Relaxed structures from a DFT study of a vacancy of C next to a vacancy of C in SiC (P63mc)

They can include metastable forms and reference structures, such as a clean host or a free molecule. Learned potentials proposed many of the starting structures, and made any amorphous part.

A periodic cell (C198Si200, charge +2), relaxed in HSE06:
398
Lattice="15.3638 0 0 -7.6819 13.3055 0 0 0 20.1123" pbc="T T T"
Si 7.682 8.002 0.003
C 1.523 2.57 1.845
C 13.841 2.57 1.845
C 3.044 0.003 1.871
C 12.32 0.003 1.871
C 4.606 2.653 1.883
C 7.682 2.658 1.885
C 10.757 2.653 1.883
C 0 5.289 1.875
C 3.055 5.288 1.884
C 6.144 5.322 1.886
C 9.22 5.322 1.886
C 12.308 5.288 1.884
C -1.533 7.97 1.882
C 1.533 7.97 1.882
C 4.612 7.985 1.888
C 7.682 7.993 1.894
C 10.752 7.985 1.888
C -3.075 10.64 1.885
C 0 10.638 1.883
C 3.075 10.64 1.885
C 6.171 10.685 1.901
C 9.193 10.685 1.901
C -1.542 13.304 1.881
C 1.542 13.304 1.881
Si 0 1.383 1.965
Si 3.072 1.767 2.5
Si 6.146 1.772 2.51
Si 9.218 1.772 2.51
Si 12.291 1.767 2.5
Si -1.507 4.368 2.493
Si 1.507 4.368 2.493
Si 4.608 4.427 2.508
Si 7.682 4.433 2.512
Si 10.756 4.427 2.508
Si -3.063 7.079 2.51
Si 0 7.074 2.508
Si 3.063 7.079 2.51
Si 6.146 7.094 2.517
Si 9.217 7.094 2.517
Si -1.533 9.745 2.512
Si 1.533 9.745 2.512
Si -4.601 9.759 2.525
Si 4.601 9.759 2.525
Si 7.682 9.756 2.535
Si -3.067 12.403 2.515
Si 0 12.408 2.513
Si 3.067 12.404 2.515
Si -6.075 12.4 2.616
Si 6.076 12.4 2.616
C 3.05 1.753 4.399
C 6.14 1.766 4.403
C 9.224 1.766 4.403
C 12.314 1.753 4.399
C -1.509 4.384 4.394
C 1.509 4.384 4.394
C 4.606 4.425 4.403
C 7.682 4.43 4.405
C 10.758 4.425 4.403
C -3.066 7.079 4.403
C 0 7.076 4.402
C 3.066 7.079 4.403
C 6.145 7.092 4.408
C 9.219 7.092 4.408
C -1.537 9.747 4.405
C 1.537 9.747 4.405
C -4.612 9.759 4.412
C 4.612 9.759 4.412
C 7.682 9.758 4.421
C -3.075 12.413 4.406
C 0 12.412 4.404
C 3.075 12.413 4.406
C -6.148 12.436 4.459
C 6.148 12.436 4.459
Si 4.614 2.663 5.035
Si 7.682 2.66 5.03
Si 10.749 2.663 5.035
Si 0 5.311 5.032
Si 3.076 5.304 5.029
Si 6.147 5.317 5.029
Si 9.217 5.317 5.029
Si 12.288 5.304 5.029
Si -1.533 7.973 5.028
Si 1.533 7.973 5.028
Si 4.609 7.971 5.033
Si 7.682 7.972 5.037
Si 10.755 7.971 5.033
Si -3.068 10.636 5.036
Si 0 10.636 5.029
Si 3.068 10.636 5.036
Si -1.532 13.3 5.031
Si 1.532 13.3 5.031
Si 0 0.02 5.088
Si 1.586 2.664 5.088
Si 13.777 2.664 5.088
Si 6.151 10.624 5.065
Si 9.213 10.624 5.065
Si -4.586 13.301 5.06
Si 4.586 13.301 5.061
C 0 0.005 6.942
C -1.528 2.647 6.932
C 1.528 2.647 6.932
C 4.606 2.655 6.913
C 7.682 2.656 6.912
C 10.757 2.655 6.913
C -3.068 5.312 6.909
C 0 5.313 6.911
C 3.068 5.312 6.909
C 6.144 5.317 6.912
C 9.219 5.317 6.912
C -4.607 7.978 6.914
C -1.535 7.977 6.911
C 1.535 7.977 6.911
C 4.607 7.978 6.914
C 7.682 7.978 6.918
C -3.072 10.64 6.916
C 0 10.639 6.912
C 3.072 10.64 6.916
C 6.146 10.639 6.932
C 9.218 10.639 6.932
C -4.606 13.302 6.929
C -1.536 13.301 6.913
C 1.536 13.301 6.913
C 4.606 13.302 6.929
Si 7.682 0.883 7.545
Si 6.148 3.546 7.546
Si 9.216 3.546 7.546
Si -1.536 6.207 7.546
Si 1.536 6.207 7.546
Si 4.609 6.205 7.545
Si 7.682 6.203 7.547
Si 10.754 6.205 7.545
Si -3.071 8.864 7.547
Si 0 8.866 7.545
Si 3.071 8.864 7.547
Si -1.534 11.526 7.548
Si 1.534 11.526 7.548
Si 1.545 0.875 7.575
Si 4.617 0.883 7.555
Si 10.746 0.883 7.555
Si 13.819 0.875 7.575
Si 3.084 3.549 7.554
Si 12.28 3.549 7.555
Si 0 3.553 7.564
Si 6.145 8.859 7.555
Si 9.219 8.859 7.555
Si -4.603 11.523 7.558
Si 4.603 11.523 7.558
Si 7.682 11.518 7.564
C 1.538 0.885 9.448
C 4.611 0.886 9.438
C 7.682 0.886 9.432
C 10.753 0.886 9.438
C 13.826 0.885 9.448
C 0 3.546 9.44
C 3.073 3.546 9.436
C 6.146 3.547 9.433
C 9.218 3.547 9.433
C 12.291 3.546 9.436
C -1.536 6.207 9.432
C 1.536 6.207 9.432
C 4.608 6.207 9.432
C 7.682 6.207 9.435
C 10.755 6.207 9.432
C -3.072 8.868 9.434
C 0 8.868 9.433
C 3.072 8.868 9.434
C 6.145 8.867 9.439
C 9.219 8.867 9.439
C -4.608 11.529 9.44
C -1.536 11.53 9.435
C 1.536 11.53 9.435
C 4.608 11.529 9.44
C 7.682 11.53 9.443
Si 1.538 2.661 10.065
Si 4.613 2.66 10.06
Si 7.682 2.66 10.057
Si 10.751 2.66 10.06
Si 13.826 2.661 10.065
Si -3.073 5.324 10.058
Si 0 5.325 10.059
Si 3.073 5.324 10.058
Si 6.146 5.322 10.058
Si 9.218 5.322 10.058
Si -4.608 7.981 10.061
Si -1.536 7.983 10.058
Si 1.536 7.983 10.058
Si 4.608 7.981 10.061
Si 7.682 7.98 10.063
Si -6.143 10.64 10.064
Si -3.07 10.641 10.06
Si 0 10.642 10.058
Si 3.07 10.641 10.06
Si 6.143 10.64 10.064
Si -4.604 13.302 10.065
Si -1.533 13.303 10.059
Si 1.533 13.303 10.059
Si 4.604 13.302 10.065
Si 7.682 13.302 10.069
C 0 0.002 11.944
C 3.075 0.001 11.943
C 6.147 0.001 11.94
C 9.216 0.001 11.94
C 12.289 0.001 11.943
C -1.538 2.665 11.941
C 1.538 2.665 11.941
C 4.611 2.664 11.94
C 7.682 2.664 11.94
C 10.753 2.664 11.94
C -3.074 5.326 11.939
C 0 5.326 11.938
C 3.074 5.326 11.939
C 6.146 5.325 11.942
C 9.218 5.325 11.942
C -4.61 7.985 11.944
C -1.537 7.985 11.941
C 1.537 7.984 11.941
C 4.61 7.985 11.944
C 7.682 7.985 11.946
C -6.146 10.645 11.944
C -3.072 10.644 11.942
C 0 10.645 11.941
C 3.072 10.644 11.942
C 6.146 10.645 11.944
Si 0 1.779 12.566
Si 3.076 1.777 12.567
Si 6.147 1.776 12.569
Si 9.217 1.776 12.569
Si 12.288 1.777 12.567
Si -1.537 4.442 12.566
Si 1.537 4.442 12.566
Si 4.611 4.439 12.57
Si 7.682 4.438 12.571
Si 10.753 4.439 12.57
Si -3.074 7.1 12.571
Si 0 7.1 12.57
Si 3.074 7.1 12.571
Si 6.146 7.099 12.574
Si 9.218 7.099 12.574
Si -4.609 9.759 12.574
Si -1.536 9.758 12.571
Si 1.536 9.758 12.571
Si 4.609 9.759 12.574
Si 7.682 9.759 12.575
Si -6.144 12.419 12.569
Si -3.068 12.418 12.568
Si 0 12.419 12.57
Si 3.068 12.418 12.568
Si 6.144 12.419 12.569
C 0 1.784 14.451
C 3.076 1.78 14.454
C 6.147 1.778 14.46
C 9.217 1.778 14.46
C 12.288 1.78 14.454
C -1.538 4.448 14.453
C 1.538 4.448 14.453
C 4.611 4.441 14.461
C 7.682 4.44 14.463
C 10.753 4.441 14.461
C -3.075 7.105 14.462
C 0 7.103 14.46
C 3.075 7.105 14.462
C 6.147 7.102 14.466
C 9.217 7.102 14.466
C -4.612 9.764 14.467
C -1.536 9.761 14.462
C 1.536 9.761 14.462
C 4.612 9.764 14.467
C 7.682 9.764 14.467
C -6.144 12.424 14.456
C -3.067 12.42 14.454
C 0 12.421 14.46
C 3.067 12.42 14.454
C 6.144 12.424 14.456
Si 0 0.008 15.063
Si 3.081 0.002 15.063
Si 6.148 0.003 15.079
Si 9.216 0.003 15.079
Si 12.282 0.002 15.063
Si -1.539 2.675 15.061
Si 1.539 2.675 15.061
Si 4.612 2.666 15.076
Si 7.682 2.666 15.081
Si 10.752 2.666 15.076
Si -3.075 5.331 15.077
Si 0 5.331 15.075
Si 3.075 5.331 15.077
Si 6.147 5.328 15.084
Si 9.217 5.328 15.084
Si -4.612 7.991 15.086
Si -1.537 7.989 15.081
Si 1.537 7.989 15.081
Si 4.612 7.991 15.086
Si 7.682 7.99 15.087
Si -3.071 10.649 15.08
Si 0 10.648 15.081
Si 3.071 10.649 15.08
Si -6.148 10.654 15.085
Si 6.148 10.654 15.085
C 0 0.022 16.946
C 3.087 0.002 16.941
C 12.277 0.002 16.941
C -1.542 2.682 16.941
C 1.542 2.682 16.941
C 6.148 0.005 16.967
C 9.216 0.005 16.967
C 4.613 2.668 16.963
C 7.682 2.667 16.969
C 10.751 2.668 16.963
C -3.077 5.335 16.964
C 0 5.331 16.962
C 3.077 5.335 16.964
C 6.147 5.331 16.972
C 9.217 5.331 16.972
C -4.614 7.996 16.975
C -1.537 7.989 16.969
C 1.537 7.989 16.969
C 4.614 7.996 16.975
C 7.682 7.996 16.978
C 0 10.649 16.969
C -6.152 10.663 16.98
C -3.072 10.65 16.969
C 3.072 10.65 16.969
C 6.152 10.663 16.98
Si 1.558 0.905 17.531
Si 13.806 0.905 17.531
Si 4.613 0.894 17.585
Si 7.682 0.893 17.593
Si 10.751 0.894 17.585
Si 0 3.555 17.571
Si 3.08 3.562 17.578
Si 6.148 3.556 17.594
Si 9.216 3.556 17.594
Si 12.284 3.562 17.578
Si -1.537 6.215 17.59
Si 1.537 6.215 17.59
Si 4.612 6.221 17.597
Si 7.682 6.22 17.6
Si 10.752 6.221 17.597
Si -3.073 8.877 17.595
Si 0 8.875 17.594
Si 3.073 8.877 17.595
Si 6.149 8.888 17.603
Si 9.215 8.888 17.603
Si -4.606 11.541 17.586
Si -1.535 11.536 17.593
Si 1.535 11.536 17.593
Si 4.606 11.541 17.587
Si 7.682 11.569 17.602
C 1.591 0.922 19.392
C 13.773 0.922 19.392
C 4.614 0.892 19.485
C 7.682 0.891 19.489
C 10.75 0.892 19.485
C 0 3.543 19.469
C 3.088 3.567 19.472
C 6.148 3.556 19.49
C 9.216 3.556 19.49
C 12.276 3.567 19.472
C -1.536 6.209 19.486
C 1.536 6.209 19.486
C 4.613 6.224 19.494
C 7.682 6.225 19.496
C 10.751 6.224 19.494
C -3.072 8.876 19.491
C 0 8.872 19.489
C 3.072 8.876 19.491
C 6.152 8.905 19.504
C 9.212 8.905 19.504
C -4.606 11.542 19.486
C -1.535 11.534 19.489
C 1.535 11.534 19.489
C 4.606 11.542 19.487
C 7.682 11.621 19.534
Si 0 0.178 19.999
Si 3.073 0.008 20.072
Si 6.148 0.002 20.101
Si 9.216 0.002 20.101
Si 12.291 0.008 20.072
Si 1.56 2.667 20.053
Si 4.613 2.667 20.1
Si 7.682 2.666 20.107
Si 10.751 2.667 20.1
Si 13.804 2.667 20.053
Si -3.075 5.329 20.103
Si 0 5.316 20.094
Si 3.075 5.329 20.103
Si 6.147 5.331 20.109
Si 9.217 5.331 20.109
Si -4.613 7.999 20.109
Si -1.535 7.983 20.105
Si 1.535 7.983 20.105
Si 4.613 7.999 20.109
Si -3.07 10.647 20.103
Si 0 10.644 20.105
Si 3.07 10.648 20.103
Si -6.151 10.689 20.11
Si 6.151 10.689 20.11

A periodic cell (C198Si200, charge +1, net moment 1 μB), relaxed in HSE06:
398
Lattice="15.3638 0 0 -7.6819 13.3055 0 0 0 20.1123" pbc="T T T"
Si 6.147 5.334 -0.001
Si 9.217 5.334 -0.001
Si -4.611 7.999 0
Si 4.611 7.999 0
Si 7.682 8.007 0.006
Si -6.149 10.69 0.007
Si 6.149 10.69 0.007
C 3.12 0.003 1.872
C 12.244 0.003 1.872
C 1.51 2.539 1.856
C 13.853 2.539 1.855
C 4.615 2.66 1.883
C 7.682 2.664 1.885
C 10.749 2.66 1.883
C 0 5.277 1.877
C 3.053 5.283 1.887
C 6.145 5.331 1.888
C 9.219 5.331 1.888
C 12.311 5.283 1.887
C -4.609 7.992 1.889
C -1.531 7.964 1.883
C 1.531 7.964 1.883
C 4.61 7.992 1.889
C 7.682 8.013 1.895
C -3.066 10.639 1.885
C 0 10.635 1.885
C 3.066 10.639 1.885
C -6.163 10.714 1.901
C 6.164 10.715 1.902
C -1.526 13.304 1.882
C 1.526 13.304 1.882
Si -0.001 1.207 2.032
Si 3.08 1.762 2.493
Si 6.149 1.772 2.508
Si 9.215 1.772 2.508
Si 12.284 1.762 2.493
Si -1.503 4.34 2.491
Si 1.503 4.34 2.491
Si 4.61 4.43 2.507
Si 7.682 4.439 2.512
Si 10.754 4.43 2.507
Si -3.064 7.077 2.509
Si 0 7.062 2.507
Si 3.064 7.077 2.509
Si 6.148 7.107 2.515
Si 9.216 7.107 2.515
Si -1.533 9.741 2.511
Si 1.533 9.741 2.511
Si -4.609 9.778 2.519
Si 4.61 9.779 2.519
Si 7.682 9.794 2.526
Si -3.048 12.409 2.511
Si 0 12.41 2.512
Si 3.048 12.409 2.511
Si -6.087 12.5 2.573
Si 6.088 12.501 2.573
C 3.052 1.753 4.399
C 6.141 1.767 4.404
C 9.223 1.767 4.404
C 12.312 1.753 4.399
C -1.51 4.381 4.395
C 1.51 4.381 4.395
C 4.608 4.427 4.403
C 7.682 4.433 4.405
C 10.756 4.427 4.403
C -3.066 7.078 4.403
C 0 7.072 4.402
C 3.066 7.078 4.403
C 6.146 7.097 4.407
C 9.218 7.097 4.407
C -1.535 9.745 4.405
C 1.536 9.745 4.405
C -4.611 9.762 4.41
C 4.611 9.762 4.41
C 7.682 9.769 4.417
C -3.068 12.413 4.407
C 0 12.411 4.405
C 3.068 12.413 4.407
C -6.139 12.441 4.45
C 6.139 12.441 4.451
Si 4.612 2.661 5.031
Si 7.682 2.661 5.028
Si 10.752 2.661 5.031
Si 0 5.306 5.028
Si 3.073 5.302 5.025
Si 6.147 5.321 5.026
Si 9.217 5.321 5.026
Si 12.291 5.302 5.025
Si -1.533 7.971 5.026
Si 1.533 7.971 5.026
Si 4.608 7.976 5.028
Si 7.682 7.984 5.031
Si 10.756 7.976 5.028
Si -3.067 10.638 5.031
Si 0 10.635 5.027
Si 3.067 10.638 5.031
Si -1.532 13.299 5.03
Si 1.532 13.299 5.03
Si 0 0.005 5.073
Si 1.576 2.655 5.081
Si 13.788 2.655 5.081
Si 6.147 10.64 5.051
Si 9.216 10.64 5.051
Si -4.587 13.297 5.053
Si 4.587 13.297 5.053
C 0 0.005 6.936
C 1.53 2.646 6.932
C 13.834 2.646 6.932
C 4.607 2.656 6.913
C 7.682 2.658 6.912
C 10.757 2.656 6.913
C -3.068 5.312 6.908
C 0 5.311 6.911
C 3.068 5.312 6.908
C 6.145 5.319 6.911
C 9.219 5.319 6.911
C -4.607 7.979 6.912
C -1.535 7.976 6.911
C 1.535 7.976 6.911
C 4.607 7.979 6.912
C 7.682 7.982 6.915
C -6.145 10.641 6.927
C -3.071 10.64 6.915
C 0 10.639 6.913
C 3.071 10.64 6.915
C 6.145 10.641 6.927
C -4.603 13.303 6.929
C -1.535 13.302 6.914
C 1.535 13.302 6.914
C 4.603 13.303 6.929
Si 7.682 0.884 7.545
Si 6.148 3.547 7.543
Si 9.216 3.547 7.543
Si -1.536 6.205 7.543
Si 1.536 6.205 7.543
Si 4.609 6.206 7.541
Si 7.682 6.207 7.543
Si 10.755 6.206 7.541
Si -3.07 8.865 7.544
Si 0 8.865 7.543
Si 3.07 8.865 7.544
Si 6.145 8.863 7.55
Si 9.219 8.863 7.55
Si -1.534 11.527 7.546
Si 1.534 11.527 7.546
Si 1.545 0.874 7.569
Si 4.617 0.883 7.553
Si 10.747 0.883 7.553
Si 13.819 0.874 7.569
Si 0 3.549 7.561
Si 3.083 3.548 7.551
Si 12.281 3.548 7.551
Si -4.603 11.524 7.553
Si 4.603 11.524 7.553
Si 7.682 11.52 7.557
C 1.538 0.884 9.446
C 4.612 0.886 9.438
C 7.682 0.887 9.433
C 10.752 0.886 9.438
C 13.826 0.884 9.446
C 0 3.545 9.439
C 3.073 3.546 9.435
C 6.146 3.548 9.432
C 9.218 3.548 9.432
C 12.291 3.546 9.435
C -1.536 6.206 9.432
C 1.536 6.206 9.432
C 4.608 6.207 9.431
C 7.682 6.208 9.433
C 10.756 6.207 9.431
C -3.072 8.867 9.433
C 0 8.867 9.433
C 3.072 8.867 9.433
C 6.145 8.867 9.437
C 9.219 8.867 9.437
C -4.607 11.529 9.439
C -1.536 11.529 9.435
C 1.536 11.529 9.435
C 4.607 11.529 9.439
C 7.682 11.529 9.441
Si 1.538 2.66 10.063
Si 4.613 2.66 10.059
Si 7.682 2.661 10.057
Si 10.751 2.66 10.059
Si 13.826 2.66 10.063
Si -3.073 5.323 10.057
Si 0 5.323 10.058
Si 3.073 5.323 10.057
Si 6.146 5.322 10.057
Si 9.218 5.322 10.057
Si -4.608 7.981 10.058
Si -1.536 7.982 10.057
Si 1.536 7.982 10.057
Si 4.608 7.981 10.058
Si 7.682 7.981 10.06
Si -6.144 10.64 10.061
Si -3.07 10.641 10.059
Si 0 10.642 10.057
Si 3.07 10.641 10.059
Si 6.144 10.64 10.061
Si -4.604 13.302 10.063
Si -1.533 13.304 10.058
Si 1.534 13.304 10.058
Si 4.604 13.302 10.063
Si 7.682 13.302 10.066
C 0 0 11.943
C 3.075 0 11.943
C 6.147 0.001 11.94
C 9.217 0.001 11.94
C 12.289 0 11.943
C -1.538 2.664 11.941
C 1.538 2.664 11.941
C 4.611 2.664 11.94
C 7.682 2.663 11.94
C 10.753 2.664 11.94
C -3.074 5.324 11.939
C 0 5.324 11.939
C 3.074 5.324 11.939
C 6.146 5.325 11.941
C 9.218 5.325 11.941
C -4.609 7.984 11.943
C -1.537 7.983 11.941
C 1.537 7.983 11.941
C 4.61 7.984 11.943
C 7.682 7.985 11.944
C -6.145 10.644 11.943
C -3.072 10.643 11.941
C 0 10.644 11.941
C 3.072 10.643 11.941
C 6.146 10.644 11.943
Si 0 1.777 12.567
Si 3.076 1.776 12.568
Si 6.147 1.775 12.57
Si 9.217 1.775 12.57
Si 12.288 1.776 12.568
Si -1.537 4.44 12.568
Si 1.537 4.44 12.568
Si 4.611 4.438 12.571
Si 7.682 4.438 12.571
Si 10.753 4.438 12.571
Si -3.074 7.099 12.572
Si 0 7.098 12.571
Si 3.074 7.099 12.572
Si 6.146 7.098 12.574
Si 9.218 7.098 12.574
Si -4.609 9.758 12.573
Si -1.536 9.757 12.571
Si 1.536 9.757 12.571
Si 4.609 9.758 12.573
Si 7.682 9.759 12.574
Si -6.144 12.418 12.57
Si -3.069 12.417 12.568
Si 0 12.418 12.57
Si 3.069 12.417 12.568
Si 6.144 12.418 12.57
C 0 1.781 14.452
C 3.076 1.778 14.455
C 6.147 1.777 14.46
C 9.217 1.777 14.46
C 12.288 1.778 14.455
C -1.538 4.444 14.454
C 1.538 4.444 14.454
C 4.611 4.44 14.461
C 7.682 4.44 14.463
C 10.753 4.44 14.461
C -3.075 7.102 14.463
C 0 7.1 14.461
C 3.075 7.102 14.463
C 6.147 7.102 14.465
C 9.217 7.102 14.465
C -4.611 9.763 14.466
C -1.536 9.759 14.462
C 1.536 9.759 14.462
C 4.611 9.763 14.466
C 7.682 9.763 14.466
C -6.144 12.422 14.456
C -3.067 12.418 14.454
C 0 12.419 14.46
C 3.067 12.418 14.454
C 6.144 12.422 14.456
Si 0 0.006 15.068
Si 3.081 0.001 15.068
Si 6.148 0.002 15.079
Si 9.216 0.002 15.079
Si 12.283 0.001 15.068
Si -1.538 2.671 15.067
Si 1.538 2.671 15.067
Si 4.611 2.665 15.079
Si 7.682 2.665 15.082
Si 10.753 2.665 15.079
Si -3.075 5.329 15.081
Si 0 5.327 15.078
Si 3.075 5.329 15.081
Si 6.146 5.328 15.085
Si 9.217 5.328 15.085
Si -4.611 7.989 15.087
Si -1.537 7.986 15.083
Si 1.537 7.986 15.083
Si 4.611 7.989 15.087
Si 7.682 7.99 15.089
Si -3.071 10.647 15.082
Si 0 10.646 15.082
Si 3.071 10.647 15.082
Si -6.147 10.652 15.086
Si 6.147 10.652 15.086
C 0 0.017 16.948
C 3.087 0 16.944
C 12.277 0 16.944
C -1.541 2.676 16.945
C 1.541 2.676 16.945
C 6.149 0.003 16.965
C 9.215 0.003 16.965
C 4.613 2.667 16.964
C 7.682 2.667 16.968
C 10.751 2.667 16.964
C -3.076 5.331 16.966
C 0 5.326 16.964
C 3.076 5.331 16.966
C 6.147 5.331 16.973
C 9.217 5.331 16.973
C -4.613 7.994 16.975
C -1.537 7.986 16.969
C 1.537 7.986 16.969
C 4.613 7.994 16.975
C 7.682 7.996 16.978
C -3.071 10.648 16.969
C 0 10.646 16.968
C 3.071 10.648 16.969
C -6.149 10.66 16.977
C 6.149 10.66 16.977
Si 1.556 0.899 17.545
Si 13.808 0.899 17.545
Si 4.614 0.893 17.587
Si 7.682 0.892 17.594
Si 10.75 0.893 17.587
Si 0 3.548 17.58
Si 3.077 3.556 17.586
Si 6.147 3.556 17.596
Si 9.217 3.556 17.596
Si 12.287 3.556 17.586
Si -1.536 6.211 17.594
Si 1.537 6.211 17.594
Si 4.61 6.218 17.6
Si 7.682 6.221 17.602
Si 10.754 6.218 17.6
Si -3.072 8.875 17.598
Si 0 8.872 17.596
Si 3.072 8.875 17.598
Si 6.147 8.887 17.606
Si 9.217 8.887 17.606
Si -4.605 11.54 17.591
Si -1.535 11.535 17.595
Si 1.535 11.535 17.595
Si 4.605 11.54 17.591
Si 7.682 11.562 17.603
C 1.585 0.908 19.405
C 13.779 0.908 19.405
C 4.62 0.894 19.482
C 7.682 0.893 19.487
C 10.744 0.894 19.482
C 0 3.534 19.475
C 3.081 3.557 19.479
C 6.148 3.559 19.49
C 9.216 3.559 19.49
C 12.282 3.557 19.479
C -1.535 6.205 19.488
C 1.535 6.205 19.488
C 4.61 6.222 19.496
C 7.682 6.229 19.497
C 10.754 6.222 19.496
C -3.07 8.873 19.492
C 0 8.869 19.489
C 3.07 8.873 19.492
C 6.149 8.904 19.505
C 9.215 8.904 19.505
C -4.602 11.541 19.487
C -1.534 11.534 19.489
C 1.534 11.534 19.489
C 4.602 11.541 19.487
C 7.682 11.6 19.521
Si 0 0.136 20.025
Si 3.085 0.009 20.086
Si 6.151 0.003 20.105
Si 9.213 0.003 20.105
Si 12.279 0.009 20.086
Si 1.55 2.649 20.078
Si 13.814 2.65 20.077
Si 4.613 2.667 20.103
Si 7.682 2.668 20.108
Si 10.751 2.667 20.103
Si -3.072 5.321 20.107
Si 0 5.306 20.098
Si 3.072 5.321 20.107
Si -1.534 7.978 20.107
Si 1.534 7.978 20.107
Si -3.069 10.647 20.107
Si 0 10.643 20.108
Si 3.069 10.647 20.107
